Relaxed structures from a DFT study of the C vacancy at the C core of the Lomer edge dislocation in SiC (F-43m)

They can include metastable forms and reference structures, such as a clean host or a free molecule. Learned potentials proposed many of the starting structures, and made any amorphous part.

The defect in the perfect supercell (C287Si288, charge +2), relaxed in r2SCAN:
575
Lattice="16.0065 -15.0911 0 16.0065 15.0911 0 0 0 12.3218" pbc="T T T"
C 16.006 -13.205 0
Si 17.788 -12.575 0
C 12.45 -10.69 0
C 17.785 -10.689 0
Si 14.229 -10.059 0.001
Si 19.563 -10.062 0.001
C 8.893 -8.176 0
C 14.228 -8.175 0
C 19.564 -8.174 0
Si 21.338 -7.55 0.003
Si 10.671 -7.545 0
Si 16.006 -7.545 0
C 10.671 -5.66 0
C 16.007 -5.659 0
C 21.343 -5.659 -0.001
Si 7.115 -5.031 0
Si 12.449 -5.03 0
Si 17.782 -5.031 0
Si 23.111 -5.042 0.013
C 7.114 -3.145 0
C 12.45 -3.144 0
C 17.786 -3.144 0
C 28.442 -3.15 0.003
Si 3.561 -2.515 0
Si 8.893 -2.517 0
Si 14.227 -2.515 0
Si 19.557 -2.512 0
C 3.557 -0.629 0
C 8.892 -0.63 0
C 14.228 -0.629 0
C 19.563 -0.629 0
C 30.233 -0.629 0.001
Si 0.009 0.004 0.001
Si 5.337 -0.001 0
Si 10.671 -0.003 0
Si 16.004 0 0
Si 21.332 0.007 0.001
Si 26.685 0.013 0.013
C 5.335 1.886 0
C 10.671 1.886 0
C 16.006 1.887 0
C 21.341 1.887 0
C 26.678 1.885 -0.001
Si 7.114 2.511 0
Si 12.449 2.512 0
Si 17.782 2.516 0
Si 23.116 2.52 0
Si 28.459 2.521 0.003
C 7.114 4.402 0
C 12.449 4.402 0
C 17.784 4.402 0
C 23.121 4.4 0
Si 8.891 5.02 0.001
Si 14.229 5.027 0
Si 19.562 5.032 0
Si 24.899 5.033 0
C 8.892 6.918 0.001
C 14.227 6.917 0
C 19.563 6.917 0
Si 10.67 7.522 0
Si 16.01 7.543 0
Si 21.343 7.546 0
C 10.672 9.448 0.003
C 16.006 9.432 0
C 21.342 9.431 0
Si 12.465 10.05 0
Si 17.789 10.06 0
C 17.784 11.947 0
Si 14.25 12.584 0
Si 24.838 -2.472 0.103
Si 15.121 -12.572 1.542
C 15.118 -10.689 1.54
C 20.453 -10.69 1.54
Si 11.562 -10.058 1.541
Si 16.897 -10.06 1.541
C 11.561 -8.175 1.54
C 16.896 -8.174 1.54
C 22.231 -8.175 1.54
Si 8.004 -7.545 1.54
Si 13.339 -7.544 1.54
Si 18.672 -7.547 1.541
C 8.003 -5.66 1.54
C 13.339 -5.66 1.54
C 18.675 -5.659 1.54
C 24.009 -5.66 1.541
Si 9.782 -5.031 1.54
Si 15.116 -5.03 1.54
Si 20.448 -5.034 1.542
C 25.797 -3.15 1.531
C 4.445 -3.145 1.541
C 9.782 -3.145 1.54
C 15.118 -3.144 1.54
C 20.456 -3.145 1.537
Si 6.226 -2.516 1.54
Si 11.56 -2.516 1.54
Si 16.893 -2.514 1.54
C 0.889 -0.629 1.54
C 6.224 -0.63 1.54
C 11.56 -0.629 1.54
C 16.895 -0.629 1.54
C 22.232 -0.629 1.539
C 27.567 -0.628 1.541
Si 2.671 0 1.541
Si 8.004 -0.003 1.54
Si 13.337 -0.001 1.54
Si 18.669 0.002 1.541
Si 29.352 0.008 1.545
C 2.668 1.886 1.54
C 8.003 1.886 1.54
C 13.338 1.887 1.54
C 18.674 1.887 1.54
C 24.012 1.884 1.537
C 29.346 1.887 1.54
Si 4.447 2.513 1.541
Si 9.781 2.51 1.541
Si 15.116 2.514 1.541
Si 20.449 2.519 1.541
Si 25.79 2.521 1.542
C 9.781 4.402 1.54
C 15.116 4.402 1.541
C 20.453 4.402 1.54
C 25.789 4.4 1.54
Si 6.223 5.025 1.542
Si 11.559 5.024 1.54
Si 16.896 5.03 1.541
Si 22.23 5.032 1.54
C 11.559 6.922 1.54
C 16.895 6.917 1.541
C 22.231 6.916 1.54
Si 7.998 7.536 1.545
Si 13.342 7.542 1.541
Si 18.675 7.545 1.541
C 13.336 9.434 1.54
C 18.673 9.432 1.541
Si 15.122 10.058 1.541
Si 20.455 10.06 1.541
C 15.112 11.946 1.54
Si 16.901 12.578 1.54
Si 25.779 -5.042 1.552
Si 22.219 -2.507 1.556
Si 27.574 -2.503 1.552
Si 23.998 0.009 1.556
C 16.007 -13.204 3.081
Si 17.787 -12.575 3.081
C 12.45 -10.689 3.081
C 17.785 -10.69 3.081
Si 14.23 -10.058 3.081
Si 19.563 -10.063 3.081
C 8.893 -8.175 3.08
C 14.229 -8.174 3.08
C 19.563 -8.175 3.08
Si 21.338 -7.55 3.082
Si 10.672 -7.544 3.081
Si 16.006 -7.545 3.081
C 10.671 -5.66 3.08
C 16.007 -5.659 3.08
C 21.342 -5.66 3.081
Si 7.115 -5.031 3.081
Si 12.45 -5.03 3.081
Si 17.783 -5.031 3.081
Si 23.113 -5.036 3.085
C 7.114 -3.145 3.081
C 12.45 -3.144 3.081
C 17.787 -3.144 3.08
C 23.121 -3.145 3.08
C 28.454 -3.143 3.08
Si 3.559 -2.515 3.08
Si 8.893 -2.516 3.081
Si 14.227 -2.515 3.081
Si 19.559 -2.513 3.082
Si 24.887 -2.506 3.095
C 3.556 -0.629 3.081
C 8.892 -0.63 3.081
C 14.228 -0.628 3.081
C 19.564 -0.629 3.08
C 24.901 -0.629 3.08
C 30.235 -0.628 3.081
Si 0.005 0.003 3.082
Si 5.337 -0.002 3.081
Si 10.671 -0.002 3.081
Si 16.004 0 3.081
Si 21.334 0.005 3.084
Si 26.68 0.009 3.085
C 5.335 1.886 3.081
C 10.671 1.886 3.081
C 16.006 1.887 3.081
C 21.342 1.886 3.08
C 26.678 1.887 3.081
Si 7.114 2.511 3.081
Si 12.448 2.513 3.08
Si 17.782 2.516 3.081
Si 23.117 2.519 3.082
Si 28.459 2.521 3.082
C 7.114 4.401 3.081
C 12.448 4.404 3.08
C 17.784 4.402 3.081
C 23.122 4.4 3.08
Si 8.891 5.024 3.081
Si 14.228 5.029 3.081
Si 19.562 5.032 3.081
Si 24.9 5.033 3.081
C 8.892 6.916 3.081
C 14.226 6.919 3.08
C 19.563 6.917 3.081
Si 10.668 7.54 3.083
Si 16.008 7.544 3.081
Si 21.343 7.546 3.081
C 10.67 9.434 3.08
C 16.004 9.433 3.08
C 21.342 9.431 3.081
Si 12.451 10.059 3.082
Si 17.787 10.06 3.081
C 17.782 11.947 3.08
Si 14.232 12.58 3.083
Si 15.121 -12.573 4.621
C 15.118 -10.689 4.621
C 20.452 -10.69 4.621
Si 11.562 -10.057 4.621
Si 16.896 -10.06 4.621
C 11.561 -8.174 4.621
C 16.896 -8.174 4.621
C 22.231 -8.175 4.621
Si 8.004 -7.545 4.621
Si 13.339 -7.544 4.621
Si 18.672 -7.547 4.621
C 8.003 -5.66 4.621
C 13.34 -5.659 4.621
C 18.674 -5.66 4.621
C 24.009 -5.66 4.621
Si 9.782 -5.03 4.621
Si 15.116 -5.03 4.621
Si 20.447 -5.033 4.621
Si 25.784 -5.036 4.621
C 4.444 -3.145 4.621
C 9.782 -3.145 4.621
C 15.119 -3.144 4.621
C 20.453 -3.145 4.621
C 25.791 -3.146 4.621
Si 6.226 -2.516 4.621
Si 11.56 -2.516 4.621
Si 16.894 -2.515 4.621
Si 22.222 -2.512 4.621
Si 27.571 -2.51 4.621
C 0.889 -0.629 4.621
C 6.224 -0.63 4.621
C 11.56 -0.629 4.621
C 16.896 -0.629 4.621
C 22.232 -0.629 4.621
C 27.567 -0.628 4.621
Si 2.67 0 4.621
Si 8.003 -0.003 4.621
Si 13.337 -0.001 4.621
Si 18.67 0.002 4.621
Si 24.004 0.008 4.621
Si 29.35 0.006 4.621
C 2.668 1.886 4.621
C 8.003 1.886 4.621
C 13.338 1.888 4.621
C 18.674 1.886 4.621
C 24.011 1.886 4.621
C 29.346 1.887 4.621
Si 4.447 2.513 4.621
Si 9.781 2.511 4.621
Si 15.116 2.515 4.621
Si 20.449 2.518 4.621
Si 25.789 2.521 4.621
C 9.781 4.402 4.621
C 15.116 4.403 4.621
C 20.453 4.401 4.621
C 25.789 4.402 4.621
Si 6.223 5.026 4.621
Si 11.559 5.027 4.621
Si 16.895 5.03 4.621
Si 22.231 5.031 4.621
C 11.559 6.919 4.621
C 16.894 6.918 4.621
C 22.232 6.915 4.621
Si 7.999 7.539 4.621
Si 13.339 7.543 4.621
Si 18.675 7.545 4.621
C 13.336 9.434 4.621
C 18.673 9.432 4.621
Si 15.119 10.06 4.621
Si 20.454 10.06 4.621
C 15.115 11.947 4.621
Si 16.898 12.577 4.621
Si 24.887 -2.506 6.147
C 16.007 -13.204 6.161
Si 17.787 -12.575 6.161
C 12.45 -10.689 6.161
C 17.785 -10.69 6.161
Si 14.23 -10.058 6.161
Si 19.563 -10.063 6.161
C 8.893 -8.175 6.161
C 14.229 -8.174 6.161
C 19.563 -8.175 6.161
Si 21.338 -7.55 6.16
Si 10.672 -7.544 6.161
Si 16.006 -7.545 6.161
C 10.671 -5.66 6.161
C 16.007 -5.659 6.161
C 21.342 -5.66 6.161
Si 7.115 -5.031 6.161
Si 12.45 -5.03 6.161
Si 17.783 -5.031 6.161
Si 23.113 -5.036 6.157
C 7.114 -3.145 6.161
C 12.45 -3.144 6.161
C 17.787 -3.144 6.162
C 23.121 -3.145 6.162
C 28.454 -3.143 6.162
Si 3.559 -2.515 6.161
Si 8.893 -2.516 6.161
Si 14.227 -2.515 6.161
Si 19.559 -2.513 6.16
C 3.556 -0.629 6.161
C 8.892 -0.63 6.161
C 14.228 -0.628 6.161
C 19.564 -0.629 6.161
C 24.901 -0.629 6.162
C 30.235 -0.628 6.161
Si 0.005 0.003 6.16
Si 5.337 -0.002 6.161
Si 10.671 -0.002 6.161
Si 16.004 0 6.161
Si 21.334 0.005 6.158
Si 26.68 0.009 6.157
C 5.335 1.886 6.161
C 10.671 1.886 6.161
C 16.006 1.887 6.161
C 21.342 1.886 6.161
C 26.678 1.887 6.161
Si 7.114 2.511 6.161
Si 12.448 2.513 6.161
Si 17.782 2.516 6.161
Si 23.117 2.519 6.16
Si 28.459 2.521 6.16
C 7.114 4.401 6.161
C 12.448 4.404 6.161
C 17.784 4.402 6.161
C 23.122 4.4 6.162
Si 8.891 5.024 6.16
Si 14.228 5.029 6.161
Si 19.562 5.032 6.161
Si 24.9 5.033 6.161
C 8.892 6.916 6.161
C 14.226 6.919 6.161
C 19.563 6.917 6.161
Si 10.668 7.54 6.159
Si 16.008 7.544 6.161
Si 21.343 7.546 6.161
C 10.67 9.434 6.162
C 16.004 9.433 6.161
C 21.342 9.431 6.161
Si 12.451 10.059 6.16
Si 17.787 10.06 6.161
C 17.782 11.947 6.161
Si 14.232 12.58 6.159
Si 15.121 -12.572 7.7
C 15.118 -10.689 7.701
C 20.453 -10.69 7.701
Si 11.562 -10.058 7.701
Si 16.897 -10.06 7.701
C 11.561 -8.175 7.702
C 16.896 -8.174 7.701
C 22.231 -8.175 7.701
Si 8.004 -7.545 7.701
Si 13.339 -7.544 7.701
Si 18.672 -7.547 7.701
C 8.003 -5.66 7.701
C 13.339 -5.66 7.701
C 18.675 -5.659 7.702
C 24.009 -5.66 7.7
Si 9.782 -5.031 7.701
Si 15.116 -5.03 7.701
Si 20.448 -5.034 7.699
Si 25.779 -5.042 7.689
C 25.797 -3.15 7.71
C 4.445 -3.145 7.701
C 9.782 -3.145 7.701
C 15.118 -3.144 7.701
C 20.456 -3.145 7.705
Si 6.226 -2.516 7.701
Si 11.56 -2.516 7.701
Si 16.893 -2.514 7.701
Si 22.219 -2.507 7.686
Si 27.574 -2.503 7.689
C 0.889 -0.629 7.701
C 6.224 -0.63 7.701
C 11.56 -0.629 7.701
C 16.895 -0.629 7.701
C 22.232 -0.629 7.703
C 27.567 -0.628 7.7
Si 2.671 0 7.701
Si 8.004 -0.003 7.701
Si 13.337 -0.001 7.701
Si 18.669 0.002 7.701
Si 23.998 0.009 7.686
Si 29.352 0.008 7.697
C 2.668 1.886 7.701
C 8.003 1.886 7.701
C 13.338 1.887 7.701
C 18.674 1.887 7.701
C 24.012 1.884 7.705
C 29.346 1.887 7.701
Si 4.447 2.513 7.701
Si 9.781 2.51 7.701
Si 15.116 2.514 7.701
Si 20.449 2.519 7.701
Si 25.79 2.521 7.699
C 9.781 4.402 7.701
C 15.116 4.402 7.701
C 20.453 4.402 7.701
C 25.789 4.4 7.702
Si 6.223 5.025 7.7
Si 11.559 5.024 7.702
Si 16.896 5.03 7.701
Si 22.23 5.032 7.701
C 11.559 6.922 7.701
C 16.895 6.917 7.701
C 22.231 6.916 7.701
Si 7.998 7.536 7.697
Si 13.342 7.542 7.701
Si 18.675 7.545 7.701
C 13.336 9.434 7.702
C 18.673 9.432 7.701
Si 15.122 10.058 7.701
Si 20.455 10.06 7.701
C 15.112 11.946 7.701
Si 16.901 12.578 7.702
Si 24.838 -2.472 9.139
C 16.006 -13.205 9.241
Si 17.788 -12.575 9.241
C 12.45 -10.69 9.242
C 17.785 -10.689 9.242
Si 14.229 -10.059 9.241
Si 19.563 -10.062 9.241
C 8.893 -8.176 9.242
C 14.228 -8.175 9.242
C 19.564 -8.174 9.242
Si 21.338 -7.55 9.239
Si 10.671 -7.545 9.242
Si 16.006 -7.545 9.241
C 10.671 -5.66 9.242
C 16.007 -5.659 9.242
C 21.343 -5.659 9.242
Si 7.115 -5.031 9.241
Si 12.449 -5.03 9.242
Si 17.782 -5.031 9.241
Si 23.111 -5.042 9.229
C 28.442 -3.15 9.239
C 7.114 -3.145 9.241
C 12.45 -3.144 9.242
C 17.786 -3.144 9.242
Si 3.561 -2.515 9.241
Si 8.893 -2.517 9.241
Si 14.227 -2.515 9.241
Si 19.557 -2.512 9.242
C 3.557 -0.629 9.241
C 8.892 -0.63 9.242
C 14.228 -0.629 9.241
C 19.563 -0.629 9.242
C 30.233 -0.629 9.241
Si 0.009 0.004 9.24
Si 5.337 -0.001 9.241
Si 10.671 -0.003 9.241
Si 16.004 0 9.241
Si 21.332 0.007 9.24
Si 26.685 0.013 9.229
C 5.335 1.886 9.242
C 10.671 1.886 9.241
C 16.006 1.887 9.241
C 21.341 1.887 9.242
C 26.678 1.885 9.242
Si 7.114 2.511 9.241
Si 12.449 2.511 9.241
Si 17.782 2.516 9.241
Si 23.116 2.52 9.242
Si 28.459 2.521 9.239
C 7.114 4.402 9.241
C 12.449 4.402 9.241
C 17.784 4.402 9.241
C 23.121 4.4 9.242
Si 8.891 5.02 9.241
Si 14.229 5.027 9.241
Si 19.562 5.032 9.241
Si 24.899 5.033 9.241
C 8.892 6.918 9.241
C 14.227 6.917 9.241
C 19.563 6.917 9.241
Si 10.67 7.522 9.242
Si 16.01 7.543 9.241
Si 21.343 7.546 9.241
C 10.672 9.447 9.239
C 16.006 9.432 9.241
C 21.342 9.431 9.241
Si 12.464 10.05 9.242
Si 17.789 10.06 9.241
C 17.784 11.947 9.241
Si 14.25 12.584 9.242
C 23.125 -3.151 9.255
C 24.907 -0.631 9.255
Si 15.123 -12.573 10.782
C 15.117 -10.691 10.782
C 20.453 -10.688 10.782
Si 11.561 -10.058 10.782
Si 16.897 -10.06 10.782
C 11.561 -8.175 10.782
C 16.896 -8.175 10.782
C 22.231 -8.17 10.782
Si 8.004 -7.545 10.782
Si 13.339 -7.545 10.782
Si 18.672 -7.547 10.782
C 8.003 -5.66 10.782
C 13.339 -5.66 10.782
C 18.676 -5.659 10.782
C 24.006 -5.645 10.782
Si 25.787 -5.162 10.782
Si 9.782 -5.031 10.782
Si 15.116 -5.03 10.782
Si 20.448 -5.032 10.782
C 4.446 -3.145 10.782
C 9.782 -3.145 10.782
C 15.118 -3.144 10.782
C 20.455 -3.144 10.782
Si 6.226 -2.516 10.782
Si 11.56 -2.516 10.782
Si 16.892 -2.514 10.782
Si 22.214 -2.504 10.782
Si 27.69 -2.47 10.782
C 0.889 -0.629 10.782
C 6.225 -0.629 10.782
C 11.56 -0.629 10.782
C 16.895 -0.629 10.782
C 22.23 -0.628 10.782
C 27.552 -0.63 10.782
Si 2.673 0.001 10.782
Si 8.004 -0.003 10.782
Si 13.337 -0.001 10.782
Si 18.669 0.003 10.782
Si 23.994 0.012 10.782
Si 29.368 0.01 10.782
C 2.668 1.887 10.782
C 8.003 1.886 10.782
C 13.338 1.887 10.782
C 18.673 1.887 10.782
C 24.011 1.884 10.782
C 29.342 1.885 10.782
Si 4.448 2.514 10.782
Si 9.781 2.51 10.782
Si 15.116 2.514 10.782
Si 20.448 2.519 10.782
Si 25.788 2.52 10.782
C 9.781 4.402 10.782
C 15.117 4.402 10.782
C 20.452 4.402 10.782
C 25.789 4.4 10.782
Si 6.224 5.024 10.782
Si 11.561 5.02 10.782
Si 16.896 5.029 10.782
Si 22.23 5.033 10.782
C 11.56 6.918 10.782
C 16.895 6.917 10.782
C 22.231 6.916 10.782
Si 8.002 7.521 10.782
Si 13.345 7.538 10.782
Si 18.676 7.545 10.782
C 13.339 9.432 10.782
C 18.674 9.432 10.782
Si 15.127 10.057 10.782
Si 20.455 10.06 10.782
C 15.116 11.947 10.782
Si 16.905 12.578 10.782
C 23.125 -3.151 12.309
C 24.907 -0.631 12.309
